Relaxed surfaces of Ni5Pt6Ge (Immm)

Miller indices refer to the conventional cell with roughly a = 3.9 Å, b = 7.2 Å, c = 11.7 Å. A slab's termination, or an adsorbate's site, needn't be the most stable one. Unless it was free, the lattice is the bulk crystal's, which may come from another functional.

A (123) slab with C added as an adsorbate (1 C, 4 Ge, 20 Ni and 24 Pt atoms, net moment 19.1 μB), relaxed in RPBE with the first 24 atoms held:
49
Lattice="7.1759 0 0 -1.5062 10.6096 0 0 0 20.9546" pbc="T T F"
Ge 0.325 8.36 5.831
Ni 6.171 1.331 5.947
Pt 0.694 5.733 5.942
Pt 2.846 7.522 5.931
Pt 5.035 9.198 5.946
Ni 2.625 10.228 5.859
Pt 1.55 0.376 5.953
Pt 3.652 2.211 5.956
Ni 1.081 3.113 6.009
Pt 5.761 3.98 5.956
Ni 3.202 4.885 6.034
Ni 5.273 6.582 5.995
Ge 2.925 0.871 8.064
Ni 5.158 2.656 8.056
Ni 0.078 4.417 8.121
Ni 2.158 6.171 8.137
Pt -0.368 7.077 8.133
Pt 1.751 8.858 8.076
Pt 3.928 10.59 8.096
Pt 0.419 1.723 8.166
Pt 2.569 3.494 8.223
Pt 4.705 5.275 8.196
Ni 4.255 7.909 8.162
Ni -0.812 9.684 8.15
Pt 4.347 1.341 10.225
Pt 0.72 10.116 10.248
Ni 6.867 0.407 10.347
Pt 6.512 3.094 10.28
Ni 6.207 5.737 10.311
Ni 1.106 7.471 10.281
Pt 5.755 8.345 10.313
Ni 3.256 9.273 10.284
Ni 1.739 2.096 10.436
Ge 4.026 3.989 10.371
Pt 1.518 4.797 10.367
Pt 3.608 6.629 10.405
Ni 5.98 1.733 12.442
Ni 3.904 0.202 12.538
Pt 3.287 2.725 12.462
Ni 0.782 3.402 12.498
Pt 5.415 4.419 12.525
Pt 0.396 6.07 12.506
Pt 4.663 9.716 12.478
Pt 1.287 0.655 12.607
Ni 2.861 5.348 12.617
Pt 2.329 8.136 12.562
Ge 4.866 6.99 12.65
Ni -0.238 8.53 12.654
C 1.075 9.707 13.015

A (123) slab with C added as an adsorbate (1 C, 4 Ge, 20 Ni and 24 Pt atoms, net moment 18.9 μB), relaxed in RPBE with the first 24 atoms held:
49
Lattice="7.1759 0 0 -1.5062 10.6096 0 0 0 20.9546" pbc="T T F"
Ge 0.325 8.36 5.831
Ni 6.171 1.331 5.947
Pt 0.694 5.733 5.942
Pt 2.846 7.522 5.931
Pt 5.035 9.198 5.946
Ni 2.625 10.228 5.859
Pt 1.55 0.376 5.953
Pt 3.652 2.211 5.956
Ni 1.081 3.113 6.009
Pt 5.761 3.98 5.956
Ni 3.202 4.885 6.034
Ni 5.273 6.582 5.995
Ge 2.925 0.871 8.064
Ni 5.158 2.656 8.056
Ni 0.078 4.417 8.121
Ni 2.158 6.171 8.137
Pt -0.368 7.077 8.133
Pt 1.751 8.858 8.076
Pt 3.928 10.59 8.096
Pt 0.419 1.723 8.166
Pt 2.569 3.494 8.223
Pt 4.705 5.275 8.196
Ni 4.255 7.909 8.162
Ni -0.812 9.684 8.15
Ni 6.85 0.381 10.325
Pt 4.363 1.298 10.255
Pt 6.5 3.081 10.305
Ni 6.236 5.727 10.294
Ni 1.153 7.501 10.279
Pt 5.78 8.335 10.32
Ni 3.248 9.246 10.308
Pt 0.703 10.145 10.279
Ni 1.758 2.13 10.377
Ge 4.019 3.941 10.362
Pt 1.498 4.8 10.392
Pt 3.654 6.563 10.377
Ni 2.196 10.55 12.43
Pt 3.276 2.675 12.456
Pt 5.331 4.529 12.5
Pt 0.37 6.258 12.498
Pt 2.537 7.921 12.511
Ni 0.111 8.838 12.456
Pt 4.686 9.644 12.505
Pt 1.204 0.802 12.58
Ni 5.703 1.686 12.554
Ni 0.737 3.601 12.647
Ni 2.796 5.271 12.62
Ge 5.073 7.085 12.646
C 0.054 2.118 13.336

A (123) slab (4 Ge, 20 Ni and 24 Pt atoms, net moment 21.1 μB), relaxed in RPBE with the first 24 atoms held:
48
Lattice="7.1759 0 0 -1.5062 10.6096 0 0 0 20.9546" pbc="T T F"
Ge 0.325 8.36 5.831
Ni 6.171 1.331 5.947
Pt 0.694 5.733 5.942
Pt 2.846 7.522 5.931
Pt 5.035 9.198 5.946
Ni 2.625 10.228 5.859
Pt 1.55 0.376 5.953
Pt 3.652 2.211 5.956
Ni 1.081 3.113 6.009
Pt 5.761 3.98 5.956
Ni 3.202 4.885 6.034
Ni 5.273 6.582 5.995
Ge 2.925 0.871 8.064
Ni 5.158 2.656 8.056
Ni 0.078 4.417 8.121
Ni 2.158 6.171 8.137
Pt -0.368 7.077 8.133
Pt 1.751 8.858 8.076
Pt 3.928 10.59 8.096
Pt 0.419 1.723 8.166
Pt 2.569 3.494 8.223
Pt 4.705 5.275 8.196
Ni 4.255 7.909 8.162
Ni -0.812 9.684 8.15
Pt 4.35 1.305 10.232
Ni 6.842 0.383 10.333
Pt 6.502 3.075 10.29
Ni 6.225 5.726 10.304
Ni 1.157 7.501 10.294
Pt 5.779 8.334 10.322
Ni 3.254 9.236 10.317
Pt 0.707 10.136 10.259
Ni 1.762 2.145 10.398
Ge 3.996 3.928 10.388
Pt 1.486 4.82 10.359
Pt 3.663 6.551 10.379
Ni 5.832 1.682 12.444
Ni 2.215 10.527 12.419
Pt 1.156 0.82 12.499
Pt 3.266 2.588 12.497
Ni 0.751 3.472 12.507
Pt 5.37 4.416 12.499
Pt 0.373 6.211 12.509
Pt 2.566 7.889 12.524
Ni 0.14 8.828 12.459
Pt 4.717 9.674 12.513
Ni 2.79 5.181 12.596
Ge 5.085 7.05 12.632
